Relaxed structures from a DFT study of these cases:
- RuO4 adsorbed on a full inhibitor layer of pyridine (bound by pyridine → pyridine*; 2.5 per nm²) on bare Ru(0001)
- the reaction RuO4 → RuO3* + O* at a full inhibitor layer of pyridine (bound by pyridine → pyridine*; 2.5 per nm²) on bare Ru(0001)
- RuO4 adsorbed on a full inhibitor layer of pyridine (bound by pyridine → pyridine*; 2.5 per nm²), less one molecule per cell, on bare Ru(0001)
- the reaction RuO4 → RuO3* + O* at a full inhibitor layer of pyridine (bound by pyridine → pyridine*; 2.5 per nm²), less one molecule per cell, on bare Ru(0001)

They can include metastable forms and reference structures, such as a clean host or a free molecule. Learned potentials proposed many of the starting structures, and made any amorphous part.

A slab (C20H20N4O4Ru101), relaxed in r2SCAN+rVV10 with the first 50 atoms held:
149
Lattice="13.485 0 0 -6.7425 11.6784 0 0 0 25" pbc="T T F"
Ru 0 1.557 6
Ru 2.697 1.557 6
Ru 5.394 1.557 6
Ru 8.091 1.557 6
Ru 10.788 1.557 6
Ru -1.349 3.893 6
Ru 1.348 3.893 6
Ru 4.045 3.893 6
Ru 6.742 3.893 6
Ru 9.439 3.893 6
Ru -2.697 6.229 6
Ru 0 6.229 6
Ru 2.697 6.229 6
Ru 5.394 6.229 6
Ru 8.091 6.229 6
Ru -4.046 8.564 6
Ru -1.349 8.564 6
Ru 1.348 8.564 6
Ru 4.045 8.564 6
Ru 6.742 8.564 6
Ru -5.394 10.9 6
Ru -2.697 10.9 6
Ru 0 10.9 6
Ru 2.697 10.9 6
Ru 5.394 10.9 6
Ru 1.348 0.779 8.126
Ru 4.045 0.779 8.126
Ru 6.742 0.779 8.126
Ru 9.439 0.779 8.126
Ru 12.136 0.779 8.126
Ru 0 3.114 8.126
Ru 2.697 3.114 8.126
Ru 5.394 3.114 8.126
Ru 8.091 3.114 8.126
Ru 10.788 3.114 8.126
Ru -1.349 5.45 8.126
Ru 1.348 5.45 8.126
Ru 4.045 5.45 8.126
Ru 6.742 5.45 8.126
Ru 9.439 5.45 8.126
Ru -2.697 7.786 8.126
Ru 0 7.786 8.126
Ru 2.697 7.786 8.126
Ru 5.394 7.786 8.126
Ru 8.091 7.786 8.126
Ru -4.046 10.121 8.126
Ru -1.349 10.121 8.126
Ru 1.348 10.121 8.126
Ru 4.045 10.121 8.126
Ru 6.742 10.121 8.126
Ru 2.694 1.549 10.246
Ru 5.398 1.558 10.239
Ru 8.093 1.562 10.248
Ru 10.796 1.556 10.247
Ru -1.361 3.887 10.225
Ru -2.717 6.227 10.232
Ru 0.009 6.222 10.227
Ru 2.696 6.213 10.239
Ru 5.387 6.231 10.231
Ru -4.047 8.561 10.239
Ru -1.356 8.563 10.25
Ru 4.049 8.558 10.232
Ru -2.697 10.897 10.249
Ru 2.684 10.892 10.237
Ru 0.009 1.532 10.254
Ru 1.356 3.89 10.25
Ru 4.047 3.88 10.276
Ru 6.746 3.877 10.253
Ru 9.442 3.888 10.26
Ru 8.078 6.228 10.255
Ru 1.347 8.575 10.25
Ru 6.731 8.572 10.254
Ru -5.391 10.899 10.273
Ru 0.005 10.889 10.256
Ru 5.403 10.894 10.267
Ru 4.069 0.777 12.315
Ru 9.465 0.795 12.271
Ru 12.144 0.766 12.289
Ru -0.012 3.072 12.288
Ru 2.705 3.136 12.285
Ru 8.1 3.129 12.326
Ru 4.017 5.438 12.282
Ru 9.385 5.441 12.278
Ru -1.393 5.464 12.302
Ru 6.71 5.463 12.268
Ru 2.633 7.721 12.311
Ru -2.702 7.765 12.34
Ru -0.008 7.791 12.264
Ru -4.03 10.121 12.32
Ru -1.302 10.079 12.281
Ru 6.728 10.149 12.302
Ru 4.062 10.154 12.348
Ru 6.781 0.734 12.357
Ru 1.361 0.764 12.447
Ru 10.78 3.106 12.357
Ru 5.417 3.162 12.385
Ru 1.33 5.401 12.361
Ru 8.063 7.745 12.367
Ru 5.36 7.778 12.357
Ru 1.392 10.078 12.366
N 0.52 4.981 14.304
C 5.713 0.387 14.413
O 1.427 0.818 14.404
N 4.441 0.952 14.391
C 4.381 2.328 14.418
C 6.816 2.576 14.41
C -0.766 2.85 14.419
C 11.44 3.519 14.448
C 0.45 3.59 14.364
C -0.706 5.633 14.39
C 9.093 7.194 14.381
C 3.588 7.371 14.381
N -3.068 7.632 14.423
N 4.79 8.061 14.391
C -2.857 8.975 14.436
C 2.169 9.433 14.433
C -5.243 9.467 14.391
C 4.662 9.453 14.442
C 6.915 1.139 14.502
C 5.518 3.177 14.546
C -1.951 4.96 14.471
C 2.301 7.978 14.462
C 7.98 8.061 14.512
C -3.899 9.949 14.455
C 3.431 10.15 14.51
H 8.955 6.144 14.648
H 3.667 6.311 14.641
H 3.401 2.73 14.675
H 1.367 3.114 14.683
H 7.687 3.171 14.701
H -0.669 6.676 14.698
H -1.851 9.261 14.73
H 7.447 10.156 14.661
H -1.008 11.028 14.728
H -0.746 1.822 14.756
H 5.533 9.984 14.805
H -3.669 10.935 14.826
H 7.807 0.693 14.927
H -2.768 5.532 14.87
H 1.492 7.372 14.855
H 7.031 7.719 14.907
H 3.454 11.155 14.919
H 10.648 3.055 15.03
H 5.409 4.173 14.958
H 1.324 9.853 14.982
O 12.918 0.055 16.076
Ru 1.056 0.664 16.153
O 1.162 2.213 16.869
O -4.643 11.215 16.901

A slab (C20H20N4O4Ru101), relaxed in r2SCAN+rVV10 with the first 50 atoms held:
149
Lattice="13.485 0 0 -6.7425 11.6784 0 0 0 25" pbc="T T F"
Ru 0 1.557 6
Ru 2.697 1.557 6
Ru 5.394 1.557 6
Ru 8.091 1.557 6
Ru 10.788 1.557 6
Ru -1.349 3.893 6
Ru 1.348 3.893 6
Ru 4.045 3.893 6
Ru 6.742 3.893 6
Ru 9.439 3.893 6
Ru -2.697 6.229 6
Ru 0 6.229 6
Ru 2.697 6.229 6
Ru 5.394 6.229 6
Ru 8.091 6.229 6
Ru -4.046 8.564 6
Ru -1.349 8.564 6
Ru 1.348 8.564 6
Ru 4.045 8.564 6
Ru 6.742 8.564 6
Ru -5.394 10.9 6
Ru -2.697 10.9 6
Ru 0 10.9 6
Ru 2.697 10.9 6
Ru 5.394 10.9 6
Ru 1.348 0.779 8.126
Ru 4.045 0.779 8.126
Ru 6.742 0.779 8.126
Ru 9.439 0.779 8.126
Ru 12.136 0.779 8.126
Ru 0 3.114 8.126
Ru 2.697 3.114 8.126
Ru 5.394 3.114 8.126
Ru 8.091 3.114 8.126
Ru 10.788 3.114 8.126
Ru -1.349 5.45 8.126
Ru 1.348 5.45 8.126
Ru 4.045 5.45 8.126
Ru 6.742 5.45 8.126
Ru 9.439 5.45 8.126
Ru -2.697 7.786 8.126
Ru 0 7.786 8.126
Ru 2.697 7.786 8.126
Ru 5.394 7.786 8.126
Ru 8.091 7.786 8.126
Ru -4.046 10.121 8.126
Ru -1.349 10.121 8.126
Ru 1.348 10.121 8.126
Ru 4.045 10.121 8.126
Ru 6.742 10.121 8.126
Ru -1.355 3.893 10.232
Ru 6.744 3.882 10.247
Ru -2.697 6.22 10.242
Ru 0.008 6.232 10.208
Ru 2.706 6.221 10.246
Ru 5.396 6.235 10.23
Ru -4.046 8.559 10.228
Ru 1.341 8.564 10.231
Ru 4.06 8.552 10.238
Ru 2.68 10.905 10.218
Ru 0.007 1.545 10.281
Ru 2.697 1.553 10.257
Ru 5.394 1.562 10.251
Ru 8.087 1.563 10.25
Ru 10.796 1.555 10.26
Ru 1.351 3.881 10.253
Ru 4.05 3.878 10.257
Ru 9.439 3.888 10.262
Ru 8.093 6.23 10.25
Ru -1.346 8.564 10.254
Ru 6.731 8.562 10.258
Ru -5.381 10.904 10.268
Ru -2.695 10.9 10.252
Ru 0.007 10.899 10.252
Ru 5.403 10.913 10.256
Ru 4.053 0.761 12.334
Ru 9.449 0.8 12.277
Ru -0.002 3.109 12.341
Ru 2.703 3.125 12.278
Ru 8.112 3.141 12.298
Ru 10.753 3.1 12.288
Ru 4.059 5.44 12.26
Ru 9.412 5.422 12.295
Ru -1.372 5.455 12.339
Ru 6.702 5.474 12.268
Ru -2.686 7.761 12.309
Ru -0.012 7.794 12.269
Ru 2.687 7.763 12.302
Ru -4.018 10.104 12.318
Ru -1.301 10.095 12.276
Ru 1.378 10.091 12.334
Ru 6.741 10.121 12.278
Ru 4.069 10.165 12.293
Ru 1.332 0.75 12.411
Ru 6.76 0.755 12.362
Ru 12.17 0.781 12.389
Ru 5.431 3.156 12.405
Ru 1.413 5.464 12.357
Ru 5.375 7.759 12.414
Ru 8.047 7.752 12.364
C -0.431 6.075 14.331
C 9.285 7.02 14.314
N 4.529 8.283 14.317
C 5.783 0.372 14.407
O 1.285 0.62 14.408
N 4.441 0.766 14.418
O 12.177 0.759 14.389
C 4.194 2.108 14.443
C 6.572 2.7 14.442
C 0.512 3.45 14.42
C -0.89 3.673 14.432
C 1.397 4.582 14.416
N 0.942 5.856 14.393
N -2.959 7.634 14.396
C 3.267 7.698 14.413
C -2.932 9.001 14.438
C 8.125 9.145 14.356
C 4.516 9.678 14.368
C 2.028 9.885 14.427
C 3.346 10.487 14.419
C 6.872 1.282 14.488
C -1.382 5.028 14.47
H 9.298 5.941 14.527
C 8.056 7.724 14.498
C 2.058 8.442 14.458
C -4.093 9.82 14.46
C 5.208 3.113 14.56
H -0.746 7.079 14.614
H 3.161 2.356 14.682
H -1.974 9.419 14.735
H 7.249 9.705 14.655
H 5.434 10.117 14.714
H -0.798 11.026 14.729
H 0.936 2.538 14.791
H -1.539 2.875 14.775
H 7.349 3.395 14.754
H 2.404 4.461 14.812
H 3.253 6.67 14.758
H 1.193 7.914 14.821
H 3.487 11.507 14.762
H 7.815 0.966 14.921
H -2.333 5.233 14.939
H 7.178 7.25 14.921
H -4.035 10.822 14.863
H 4.953 4.083 14.971
H 1.253 10.372 15.015
Ru -0.037 0.541 15.704
O 6.6 10.643 16.363
O -0.005 1.87 16.762

A slab (C20H20N4Ru100), relaxed in r2SCAN+rVV10 with the first 50 atoms held:
144
Lattice="13.485 0 0 -6.7425 11.6784 0 0 0 22.5" pbc="T T F"
Ru 0 1.557 6
Ru 2.697 1.557 6
Ru 5.394 1.557 6
Ru 8.091 1.557 6
Ru 10.788 1.557 6
Ru -1.349 3.893 6
Ru 1.348 3.893 6
Ru 4.045 3.893 6
Ru 6.742 3.893 6
Ru 9.439 3.893 6
Ru -2.697 6.229 6
Ru 0 6.229 6
Ru 2.697 6.229 6
Ru 5.394 6.229 6
Ru 8.091 6.229 6
Ru -4.046 8.564 6
Ru -1.349 8.564 6
Ru 1.348 8.564 6
Ru 4.045 8.564 6
Ru 6.742 8.564 6
Ru -5.394 10.9 6
Ru -2.697 10.9 6
Ru 0 10.9 6
Ru 2.697 10.9 6
Ru 5.394 10.9 6
Ru 1.348 0.779 8.126
Ru 4.045 0.779 8.126
Ru 6.742 0.779 8.126
Ru 9.439 0.779 8.126
Ru 12.136 0.779 8.126
Ru 0 3.114 8.126
Ru 2.697 3.114 8.126
Ru 5.394 3.114 8.126
Ru 8.091 3.114 8.126
Ru 10.788 3.114 8.126
Ru -1.349 5.45 8.126
Ru 1.348 5.45 8.126
Ru 4.045 5.45 8.126
Ru 6.742 5.45 8.126
Ru 9.439 5.45 8.126
Ru -2.697 7.786 8.126
Ru 0 7.786 8.126
Ru 2.697 7.786 8.126
Ru 5.394 7.786 8.126
Ru 8.091 7.786 8.126
Ru -4.046 10.121 8.126
Ru -1.349 10.121 8.126
Ru 1.348 10.121 8.126
Ru 4.045 10.121 8.126
Ru 6.742 10.121 8.126
Ru 2.705 1.561 10.235
Ru 8.089 1.565 10.242
Ru 10.79 1.56 10.247
Ru -1.355 3.892 10.233
Ru -2.698 6.222 10.248
Ru 0.01 6.223 10.226
Ru 5.395 6.236 10.232
Ru -4.046 8.562 10.238
Ru 1.349 8.566 10.242
Ru 4.057 8.557 10.242
Ru 2.682 10.901 10.22
Ru 5.407 10.894 10.247
Ru 0.005 1.559 10.254
Ru 5.39 1.56 10.252
Ru 1.348 3.874 10.258
Ru 4.05 3.877 10.267
Ru 6.744 3.88 10.254
Ru 9.444 3.889 10.271
Ru 2.701 6.215 10.253
Ru 8.091 6.231 10.261
Ru -1.346 8.563 10.259
Ru 6.732 8.559 10.25
Ru -5.382 10.887 10.261
Ru -2.694 10.902 10.261
Ru 0.007 10.895 10.253
Ru 1.335 0.755 12.275
Ru 9.459 0.803 12.271
Ru 12.17 0.759 12.266
Ru 2.704 3.109 12.291
Ru 8.109 3.147 12.309
Ru 10.765 3.077 12.297
Ru 1.385 5.426 12.347
Ru 4.061 5.446 12.269
Ru 9.409 5.426 12.296
Ru 6.706 5.471 12.274
Ru 2.675 7.744 12.321
Ru -2.685 7.763 12.316
Ru -0.006 7.788 12.272
Ru -4.034 10.131 12.345
Ru -1.298 10.091 12.282
Ru 1.391 10.083 12.343
Ru 4.074 10.183 12.326
Ru 6.748 10.168 12.29
Ru 6.768 0.743 12.363
Ru 4.034 0.77 12.367
Ru -0.017 3.036 12.403
Ru 5.426 3.151 12.405
Ru -1.372 5.439 12.364
Ru 5.359 7.792 12.398
Ru 8.048 7.753 12.381
C 9.304 7.116 14.334
C 5.866 0.335 14.403
C 6.645 2.669 14.428
C -0.999 3.412 14.433
N 0.937 5.54 14.417
C -0.437 5.821 14.382
C 3.454 7.622 14.43
N -2.957 7.767 14.403
N 4.681 8.285 14.401
C -2.993 9.145 14.423
C 8.052 9.198 14.438
C 2.048 9.712 14.422
C 4.554 9.682 14.421
N 4.518 0.72 14.45
C 6.95 1.254 14.48
C 4.271 2.061 14.483
C 0.398 3.129 14.533
C 1.314 4.236 14.455
C -1.429 4.805 14.468
H 9.351 6.04 14.544
C 8.048 7.771 14.528
C 2.185 8.26 14.46
C -4.189 9.915 14.499
C 3.33 10.399 14.46
C 5.279 3.077 14.563
H 7.422 3.371 14.729
H 3.504 6.578 14.735
H -0.705 6.824 14.707
H -2.053 9.607 14.706
H 7.157 9.727 14.74
H -0.697 10.992 14.726
H 3.25 2.313 14.755
H 11.784 2.657 14.777
H 2.349 4.084 14.753
H 1.363 7.662 14.827
H 5.433 10.22 14.754
H 3.369 11.426 14.815
H 7.902 0.94 14.895
H 0.747 2.189 14.947
H -2.375 5.039 14.939
H 7.188 7.249 14.927
H -4.139 10.914 14.912
H 5.027 4.043 14.984
H 1.248 10.137 15.03

A slab (C20H20N4O4Ru101), relaxed in r2SCAN+rVV10 with the first 50 atoms held:
149
Lattice="13.485 0 0 -6.7425 11.6784 0 0 0 25" pbc="T T F"
Ru 0 1.557 6
Ru 2.697 1.557 6
Ru 5.394 1.557 6
Ru 8.091 1.557 6
Ru 10.788 1.557 6
Ru -1.349 3.893 6
Ru 1.348 3.893 6
Ru 4.045 3.893 6
Ru 6.742 3.893 6
Ru 9.439 3.893 6
Ru -2.697 6.229 6
Ru 0 6.229 6
Ru 2.697 6.229 6
Ru 5.394 6.229 6
Ru 8.091 6.229 6
Ru -4.046 8.564 6
Ru -1.349 8.564 6
Ru 1.348 8.564 6
Ru 4.045 8.564 6
Ru 6.742 8.564 6
Ru -5.394 10.9 6
Ru -2.697 10.9 6
Ru 0 10.9 6
Ru 2.697 10.9 6
Ru 5.394 10.9 6
Ru 1.348 0.779 8.126
Ru 4.045 0.779 8.126
Ru 6.742 0.779 8.126
Ru 9.439 0.779 8.126
Ru 12.136 0.779 8.126
Ru 0 3.114 8.126
Ru 2.697 3.114 8.126
Ru 5.394 3.114 8.126
Ru 8.091 3.114 8.126
Ru 10.788 3.114 8.126
Ru -1.349 5.45 8.126
Ru 1.348 5.45 8.126
Ru 4.045 5.45 8.126
Ru 6.742 5.45 8.126
Ru 9.439 5.45 8.126
Ru -2.697 7.786 8.126
Ru 0 7.786 8.126
Ru 2.697 7.786 8.126
Ru 5.394 7.786 8.126
Ru 8.091 7.786 8.126
Ru -4.046 10.121 8.126
Ru -1.349 10.121 8.126
Ru 1.348 10.121 8.126
Ru 4.045 10.121 8.126
Ru 6.742 10.121 8.126
Ru 0 1.565 10.247
Ru 2.696 1.567 10.234
Ru 8.095 1.558 10.219
Ru 4.051 3.898 10.248
Ru 6.738 3.898 10.224
Ru 9.44 3.896 10.249
Ru -2.692 6.224 10.249
Ru 0.004 6.218 10.23
Ru 5.392 6.231 10.248
Ru 8.092 6.214 10.249
Ru -1.346 8.549 10.247
Ru 1.355 8.571 10.25
Ru 4.044 8.562 10.236
Ru -5.406 10.875 10.216
Ru -2.697 10.882 10.21
Ru 5.409 1.576 10.251
Ru 10.798 1.576 10.252
Ru -1.335 3.895 10.259
Ru 1.339 3.885 10.251
Ru 2.705 6.229 10.272
Ru -4.037 8.567 10.261
Ru 6.728 8.572 10.266
Ru -0.001 10.896 10.27
Ru 2.696 10.898 10.256
Ru 5.401 10.891 10.274
Ru 4.062 0.799 12.29
Ru 9.456 0.782 12.279
Ru 12.074 0.796 12.284
Ru 2.661 3.094 12.313
Ru 8.071 3.106 12.314
Ru 4.027 5.44 12.301
Ru 6.751 5.434 12.284
Ru 9.43 5.428 12.281
Ru 1.333 5.476 12.281
Ru -0.023 7.803 12.272
Ru 5.404 7.771 12.329
Ru 8.092 7.757 12.31
Ru -4.091 10.122 12.337
Ru -1.282 10.068 12.308
Ru 1.321 10.096 12.309
Ru 6.778 10.162 12.325
Ru 6.753 0.742 12.381
Ru 1.324 0.839 12.391
Ru 5.344 3.129 12.38
Ru 10.779 3.121 12.38
Ru -1.294 5.487 12.398
Ru -2.731 7.809 12.359
Ru 2.649 7.765 12.378
Ru 4.049 10.157 12.354
Ru 0.041 3.084 12.654
O -2.644 10.906 13.608
O -5.388 10.928 13.676
O 1.563 2.266 13.753
H 8.353 7.087 14.128
C 7.607 1.342 14.415
C 7.719 2.796 14.408
C 6.45 3.505 14.401
C 10.594 4.313 14.422
C 3.962 7.144 14.358
N 5.153 7.855 14.421
N -3.318 8.142 14.427
C 2.597 9.168 14.414
C 5.054 9.234 14.446
C 11.09 2.976 14.536
N -0.626 5.302 14.516
C -1.979 5.427 14.475
C 2.668 7.739 14.522
C 3.818 9.94 14.505
C 6.351 0.714 14.625
C -0.952 2.835 14.63
C 5.218 2.808 14.572
C -0.121 4.003 14.599
H 4.068 6.076 14.59
H 8.497 0.764 14.674
H 9.573 4.545 14.707
H 6.463 4.567 14.663
C 8.849 7.938 14.679
H 1.661 9.652 14.703
H 5.968 9.75 14.73
H -2.366 6.377 14.794
Ru 3.451 0.574 14.914
N 5.2 1.441 14.911
H 4.36 3.353 14.945
H 1.844 7.162 14.93
H -0.426 11.355 14.935
H 10.466 2.207 14.979
H 8.504 3.212 15.028
H 0.872 3.945 15.029
H 3.797 10.923 14.962
H -0.537 1.938 15.08
H -1.555 8.96 15.094
C -2.61 8.847 15.32
C 8.203 8.482 15.778
H 7.154 8.257 15.925
O 2.446 0.914 16.216
C -3.196 9.455 16.423
C -4.56 9.286 16.648
H -2.582 10.032 17.102
H -5.04 9.769 17.489

A slab (C15H15N3O4Ru101), relaxed in r2SCAN+rVV10 with the first 50 atoms held:
138
Lattice="13.485 0 0 -6.7425 11.6784 0 0 0 22.5" pbc="T T F"
Ru 0 1.557 6
Ru 2.697 1.557 6
Ru 5.394 1.557 6
Ru 8.091 1.557 6
Ru 10.788 1.557 6
Ru -1.349 3.893 6
Ru 1.348 3.893 6
Ru 4.045 3.893 6
Ru 6.742 3.893 6
Ru 9.439 3.893 6
Ru -2.697 6.229 6
Ru 0 6.229 6
Ru 2.697 6.229 6
Ru 5.394 6.229 6
Ru 8.091 6.229 6
Ru -4.046 8.564 6
Ru -1.349 8.564 6
Ru 1.348 8.564 6
Ru 4.045 8.564 6
Ru 6.742 8.564 6
Ru -5.394 10.9 6
Ru -2.697 10.9 6
Ru 0 10.9 6
Ru 2.697 10.9 6
Ru 5.394 10.9 6
Ru 1.348 0.779 8.126
Ru 4.045 0.779 8.126
Ru 6.742 0.779 8.126
Ru 9.439 0.779 8.126
Ru 12.136 0.779 8.126
Ru 0 3.114 8.126
Ru 2.697 3.114 8.126
Ru 5.394 3.114 8.126
Ru 8.091 3.114 8.126
Ru 10.788 3.114 8.126
Ru -1.349 5.45 8.126
Ru 1.348 5.45 8.126
Ru 4.045 5.45 8.126
Ru 6.742 5.45 8.126
Ru 9.439 5.45 8.126
Ru -2.697 7.786 8.126
Ru 0 7.786 8.126
Ru 2.697 7.786 8.126
Ru 5.394 7.786 8.126
Ru 8.091 7.786 8.126
Ru -4.046 10.121 8.126
Ru -1.349 10.121 8.126
Ru 1.348 10.121 8.126
Ru 4.045 10.121 8.126
Ru 6.742 10.121 8.126
Ru 2.696 1.549 10.232
Ru 10.776 1.54 10.242
Ru 8.081 1.563 10.25
Ru -1.353 3.878 10.248
Ru 1.341 3.884 10.248
Ru 4.049 3.891 10.25
Ru 6.745 3.895 10.239
Ru 9.455 3.897 10.236
Ru -2.699 6.224 10.246
Ru 0.014 6.226 10.212
Ru -4.044 8.567 10.248
Ru -1.348 8.556 10.249
Ru 4.054 8.561 10.236
Ru 6.752 8.556 10.245
Ru -2.691 10.887 10.235
Ru 2.692 10.895 10.249
Ru -0.004 1.569 10.258
Ru 5.402 1.556 10.27
Ru 2.705 6.223 10.253
Ru 5.402 6.213 10.258
Ru 8.081 6.22 10.257
Ru 1.357 8.566 10.251
Ru -5.392 10.883 10.258
Ru 0.001 10.893 10.252
Ru 5.393 10.887 10.265
Ru 1.288 0.748 12.276
Ru 6.719 0.692 12.342
Ru 3.994 0.829 12.318
Ru 9.415 0.817 12.339
Ru 12.157 0.753 12.277
Ru 2.787 3.072 12.318
Ru 10.791 3.093 12.28
Ru -1.363 5.442 12.34
Ru 1.361 5.435 12.311
Ru 6.732 5.391 12.312
Ru 9.412 5.447 12.277
Ru 4.074 5.459 12.298
Ru -2.675 7.765 12.312
Ru 0.01 7.774 12.266
Ru 2.68 7.756 12.342
Ru 5.411 7.761 12.326
Ru -1.316 10.085 12.292
Ru 1.318 10.099 12.309
Ru 6.75 10.165 12.288
Ru -0.007 3.053 12.399
Ru 8.18 3.162 12.383
Ru 8.103 7.773 12.366
Ru -4.058 10.177 12.411
Ru 4.037 10.166 12.36
Ru 5.365 3.109 12.485
O 4.011 2.28 13.741
O 8.882 2.137 13.964
O 6.637 0.681 14.282
C -2.597 9.215 14.349
C -1.208 3.499 14.405
N 0.992 5.345 14.391
C -0.33 5.799 14.371
C 3.833 7.244 14.37
C -4.105 7.4 14.415
N -2.791 7.849 14.4
N 5.068 7.875 14.404
C 5.051 9.254 14.416
C 2.616 9.38 14.403
Ru 6.997 2.497 14.491
C 1.187 3.991 14.456
C -1.452 4.932 14.459
C 2.595 7.947 14.49
C 8.25 8.259 14.513
C -4.979 9.691 14.508
C 3.877 10.055 14.514
C -3.642 10.17 14.548
C 0.134 3.035 14.568
H 3.86 6.182 14.635
H -1.566 9.537 14.554
H 11.464 2.832 14.693
H 2.2 3.681 14.704
H 9.261 6.354 14.695
H -0.463 6.839 14.673
H 5.994 9.709 14.689
H 1.712 9.933 14.674
H -2.368 5.293 14.909
H 1.736 7.423 14.883
H 7.334 7.871 14.946
H -5.746 10.367 14.867
H 3.928 11.052 14.936
H -3.395 11.153 14.931
H 0.351 2.05 14.962
O 6.493 3.511 15.728

A slab (C15H15N3O4Ru101), relaxed in r2SCAN+rVV10 with the first 50 atoms held:
138
Lattice="13.485 0 0 -6.7425 11.6784 0 0 0 22.5" pbc="T T F"
Ru 0 1.557 6
Ru 2.697 1.557 6
Ru 5.394 1.557 6
Ru 8.091 1.557 6
Ru 10.788 1.557 6
Ru -1.349 3.893 6
Ru 1.348 3.893 6
Ru 4.045 3.893 6
Ru 6.742 3.893 6
Ru 9.439 3.893 6
Ru -2.697 6.229 6
Ru 0 6.229 6
Ru 2.697 6.229 6
Ru 5.394 6.229 6
Ru 8.091 6.229 6
Ru -4.046 8.564 6
Ru -1.349 8.564 6
Ru 1.348 8.564 6
Ru 4.045 8.564 6
Ru 6.742 8.564 6
Ru -5.394 10.9 6
Ru -2.697 10.9 6
Ru 0 10.9 6
Ru 2.697 10.9 6
Ru 5.394 10.9 6
Ru 1.348 0.779 8.126
Ru 4.045 0.779 8.126
Ru 6.742 0.779 8.126
Ru 9.439 0.779 8.126
Ru 12.136 0.779 8.126
Ru 0 3.114 8.126
Ru 2.697 3.114 8.126
Ru 5.394 3.114 8.126
Ru 8.091 3.114 8.126
Ru 10.788 3.114 8.126
Ru -1.349 5.45 8.126
Ru 1.348 5.45 8.126
Ru 4.045 5.45 8.126
Ru 6.742 5.45 8.126
Ru 9.439 5.45 8.126
Ru -2.697 7.786 8.126
Ru 0 7.786 8.126
Ru 2.697 7.786 8.126
Ru 5.394 7.786 8.126
Ru 8.091 7.786 8.126
Ru -4.046 10.121 8.126
Ru -1.349 10.121 8.126
Ru 1.348 10.121 8.126
Ru 4.045 10.121 8.126
Ru 6.742 10.121 8.126
Ru 10.796 1.554 10.245
Ru -1.361 3.877 10.242
Ru 1.344 3.876 10.247
Ru 4.034 3.898 10.233
Ru 6.741 3.883 10.244
Ru -2.705 6.212 10.237
Ru -0.003 6.228 10.209
Ru 5.392 6.231 10.243
Ru -4.045 8.564 10.232
Ru -1.354 8.562 10.244
Ru 4.048 8.558 10.243
Ru 6.737 8.559 10.248
Ru 2.691 10.892 10.219
Ru 2.716 1.549 10.26
Ru 0.01 1.564 10.254
Ru 5.407 1.565 10.271
Ru 8.095 1.558 10.251
Ru 9.437 3.879 10.28
Ru 2.715 6.235 10.263
Ru 8.106 6.231 10.254
Ru 1.36 8.56 10.253
Ru -5.386 10.891 10.26
Ru -2.684 10.91 10.267
Ru 0.007 10.897 10.262
Ru 5.402 10.891 10.252
Ru 12.161 0.74 12.275
Ru 1.357 0.775 12.281
Ru 9.499 0.8 12.27
Ru 10.743 3.047 12.339
Ru 2.649 3.089 12.332
Ru -1.377 5.434 12.329
Ru 1.31 5.444 12.298
Ru 9.407 5.424 12.293
Ru 4.052 5.47 12.32
Ru 6.787 5.473 12.273
Ru -2.679 7.753 12.303
Ru -0.008 7.771 12.257
Ru -1.323 10.071 12.292
Ru 1.345 10.053 12.294
Ru 6.737 10.165 12.291
Ru 6.921 0.644 12.36
Ru 3.997 0.758 12.428
Ru -0.014 3.044 12.411
Ru 8.032 3.129 12.353
Ru 5.435 3.196 12.395
Ru 2.661 7.752 12.385
Ru 5.39 7.782 12.352
Ru 8.072 7.768 12.352
Ru -4.037 10.146 12.357
Ru 4.072 10.15 12.384
O 3.952 3.926 13.565
O 6.616 3.191 14.091
O 7.058 0.281 14.319
Ru 5.716 1.525 14.335
O 3.965 1.073 14.444
C -1.428 3.592 14.361
C 1.003 3.746 14.428
N 0.996 5.136 14.373
C -0.247 5.744 14.396
C -4.074 7.209 14.351
N -2.84 7.836 14.388
N 5.05 8.182 14.435
C -2.847 9.221 14.362
C 2.327 9.157 14.415
C 4.747 9.559 14.432
C -1.472 5.035 14.465
C 3.975 7.338 14.488
C 8.165 7.885 14.503
C -5.286 9.315 14.451
C -4.034 10.006 14.508
C 3.429 10.082 14.498
C -0.166 2.947 14.568
H 11.146 3.032 14.614
H 9.427 6.138 14.579
C 2.618 7.762 14.556
H -1.884 9.682 14.61
H 1.961 3.312 14.705
H 4.204 6.304 14.737
H -0.251 6.8 14.673
H 1.336 9.514 14.701
H 7.319 9.861 14.765
H 5.544 10.196 14.794
H -2.32 5.516 14.926
H 1.893 7.056 14.936
H 7.299 7.38 14.911
H -3.962 11.004 14.921
H 3.252 11.076 14.892
H -0.099 1.94 14.961
